Relaxed structures from a DFT study of these cases:
- an O vacancy near the interface of amorphous SiO2 on amorphous InGaZnO4
- an O vacancy with added H near the interface of amorphous SiO2 on amorphous InGaZnO4

They can include metastable forms and reference structures, such as a clean host or a free molecule. Learned potentials proposed many of the starting structures, and made any amorphous part.

A periodic cell (Ga20In20O150Si35Zn20), relaxed in r2SCAN:
245
Lattice="11 0 0 0 11 0 0 0 26.3236" pbc="T T T"
O 7.644 10.061 0.239
Si 9.316 10.082 0.151
O 4.62 10.295 0.302
O 6.667 1.872 0.381
Zn 0.477 5.746 0.493
O 1.575 7.425 0.517
O 9.855 0.556 0.617
Zn 8.704 2.151 0.628
O 4.536 3.672 0.589
O 1.917 2.446 0.671
O 1.849 10.334 0.71
Ga 6.223 0.152 0.794
In 5.386 5.785 0.942
O 9.593 5.959 1.006
O 6.71 7.434 1.142
O 9.995 8.989 1.141
In 0.802 0.88 1.612
Zn 2.846 3.769 1.93
Ga 0.893 8.676 1.902
In 8.681 7.471 2.001
O 9.002 3.275 2.148
O 1.048 4.777 2.162
O 6.136 10.976 2.632
O 4.301 5.546 2.681
Zn 4.58 9.524 2.655
O 2.603 8.582 2.816
Ga 10.619 3.743 2.854
O 6.064 3.109 3.054
O 10.867 7.523 3.129
O 0.571 10.298 3.124
O 3.517 0.052 3.194
O 0.338 2.086 3.228
In 4.851 1.548 3.613
Zn 7.855 2.688 3.561
O 3.208 2.917 3.604
Zn 3.588 7.113 3.623
O 8.176 8.654 3.666
Ga 5.574 4.721 3.786
Zn 0.811 5.98 3.849
Zn 7.621 10.44 3.762
O 7.093 5.807 3.891
Ga 2.221 10.088 4.05
O 5.069 8.377 4.21
O 8.512 0.988 4.389
O 10.342 4.668 4.494
In 10.684 0.731 4.71
Zn 6.758 7.557 4.759
O 2.402 6.259 4.915
In 9.935 8.336 4.873
Ga 2.655 2.272 5.22
O 1.784 0.644 5.331
O 7.375 3.375 5.522
O 4.852 4.693 5.481
In 8.411 5.217 5.485
O 2.566 9.093 5.622
O 4.428 1.79 5.748
O 10.597 9.983 5.872
O 8.436 7.267 6.016
Zn 4.626 8.887 6.069
Ga 3.21 5.103 6.21
O 0.135 7.083 6.152
O 10.343 2.071 6.329
O 1.989 3.651 6.322
Zn 10.995 3.905 6.301
In 8.234 1.686 6.441
Ga 1.858 7.598 6.487
O 7.519 9.99 6.545
Ga 5.723 3.608 6.749
O 5.942 7.651 6.866
In 1.989 10.56 7.215
O 9.549 4.941 7.317
O 3.005 6.462 7.417
Ga 4.622 0.963 7.532
O 6.262 1.881 7.51
O 4.262 10.146 7.474
O 8.232 10.873 7.522
Ga 7.497 8.42 7.587
O 6.733 4.953 7.675
Ga 10.134 6.739 7.684
Zn 10.036 9.94 7.748
O 4.163 3.984 7.933
O 2.854 1.36 7.999
O 1.606 8.672 8.171
Zn 10.572 1.809 8.39
Ga 2.545 3.106 8.429
Zn 5.565 6.472 8.403
O 9.25 8.237 8.361
O 0.391 0.091 8.495
O 8.669 2.338 8.476
Ga 8.036 4.09 8.675
O 0.717 3.359 8.786
O 0.421 6.238 8.926
Ga 6.896 1.423 9.324
O 6.881 8.993 9.315
In 2.349 7.005 9.426
O 5.112 0.7 9.533
O 4.387 7.601 9.53
In 4.843 9.591 9.586
Ga 10.857 4.697 9.727
O 6.714 3.249 9.906
Zn 4.937 4.078 9.915
O 9.023 4.924 9.985
Zn 1.017 9.653 9.99
O 3.237 2.994 10.246
O 6.278 5.997 10.487
O 3.491 5.537 10.593
O 7.745 0.614 10.738
In 8.384 9.477 10.685
O 2.953 10.096 10.666
O 10.333 10.249 10.778
In 3.241 1.086 10.969
O 1.448 8.016 11.138
Ga 7.947 5.807 11.272
O 9.819 2.468 11.384
O 0.598 4.929 11.39
Ga 4.786 6.685 11.365
Zn 2.424 4.21 11.536
O 9.003 7.263 11.628
Ga 10.612 0.822 11.737
In 7.777 2.585 11.768
O 1.323 1.508 11.916
O 4.779 8.431 12.082
O 5.749 2.405 12.301
In 0.204 6.864 12.371
Zn 10.582 3.786 12.621
O 7.652 4.559 12.593
O 7.564 9.419 12.633
In 2.747 8.894 12.746
O 3.658 1.04 13.061
O 4.6 5.649 13.097
O 9.973 0.002 13.338
O 2.222 6.804 13.407
Zn 7.967 0.134 13.501
Si 5.169 1.473 13.527
O 2.493 4.094 13.467
Zn 8.548 7.928 13.48
Ga 5.796 9.159 13.511
O 10.226 5.463 13.631
O 5.994 0.07 13.672
O 10.437 8.351 13.683
O 1.407 10.13 13.771
O 8.246 2.016 13.944
In 6.019 4.176 13.909
Si 3.141 5.553 13.909
In 1.912 1.937 13.951
O 10.878 2.62 14.132
Si 10.862 9.853 14.12
O 6.772 7.801 14.422
O 4.122 9.174 14.528
O 5.187 2.484 14.763
Si 9.468 2.475 14.936
Si 9.768 5.389 15.181
O 9.073 3.959 15.481
O 6.363 5.33 15.51
O 3.431 5.599 15.499
O 8.706 6.595 15.475
Si 7.064 6.732 15.637
O 10.346 9.992 15.664
O 2.177 1.977 15.924
O 0.076 5.567 16.103
Si 4.077 9.653 16.093
O 9.699 1.492 16.194
O 5.385 10.572 16.31
O 2.755 10.472 16.51
O 7.9 10.691 16.561
Si 9.499 10.952 16.647
Si 3.616 5.075 17.022
Si 2.501 0.974 17.112
O 4.426 3.699 17.052
O 6.677 7.395 17.059
O 4.232 8.418 17.113
Si 6.515 0.144 17.291
O 6.338 1.75 17.436
Si 0.592 5.442 17.615
O 2.119 4.915 17.653
Si 4.978 2.493 17.946
Si 5.281 7.461 17.883
O 3.805 1.382 18.004
O 4.489 6.063 17.974
O 1.284 0.954 18.175
O 9.992 10.694 18.157
O 0.526 6.936 18.256
O 10.604 4.474 18.466
O 6.423 10.509 18.784
Si 10.956 0.674 19.013
O 10.072 2.005 19.267
O 5.732 8.028 19.345
O 5.328 3.077 19.427
O 2.55 8.019 19.61
Si 10.336 3.514 19.738
Si 1.078 7.342 19.706
Si 5.819 9.554 19.928
O 4.279 9.888 20.328
O 0.348 0.017 20.428
O 3.108 4.116 20.4
O 0.101 8.396 20.453
O 9.077 4.039 20.638
O 1.2 6.007 20.601
O 0.648 3.465 20.678
Si 4.674 3.854 20.662
O 5.331 5.321 20.913
Si 3.284 8.74 20.867
Si 1.729 4.569 21.082
Si 0.585 9.697 21.305
O 6.64 9.705 21.308
O 2.135 9.478 21.731
O 4.018 7.584 21.752
O 4.841 2.979 22.015
Si 5.014 6.364 22.109
Si 8.75 3.948 22.218
O 7.423 3.082 22.513
O 6.438 6.984 22.525
O 1.893 4.677 22.681
O 10.781 9.844 22.678
O 6.01 0.828 22.827
Si 6.699 10.367 22.801
O 8.545 5.427 22.894
O 8.869 8.076 22.899
Si 6.011 2.425 22.976
O 10.052 3.351 22.968
O 8.284 10.642 23.066
Si 7.867 6.862 23.231
O 4.355 5.5 23.344
Si 9.399 9.534 23.401
Si 2.891 5.017 23.887
O 6.071 9.439 23.951
O 5.667 2.837 24.509
Si 10.503 3.36 24.524
O 0.681 2.258 24.71
O 2.341 6.31 24.713
O 2.904 3.651 24.784
O 7.642 6.856 24.848
O 9.695 9.597 24.987
O 10.855 4.842 25.124
O 2.87 9.051 25.092
O 2.95 0.878 25.167
O 9.096 3.068 25.326
Si 2.168 2.322 25.386
In 8.673 5.181 25.704
Si 2.77 7.53 25.702
In 6.246 8.383 25.659
Si 3.071 10.434 25.956
Si 5.835 3.175 26.081
O 4.332 7.233 26.142
O 6.784 4.506 26.271
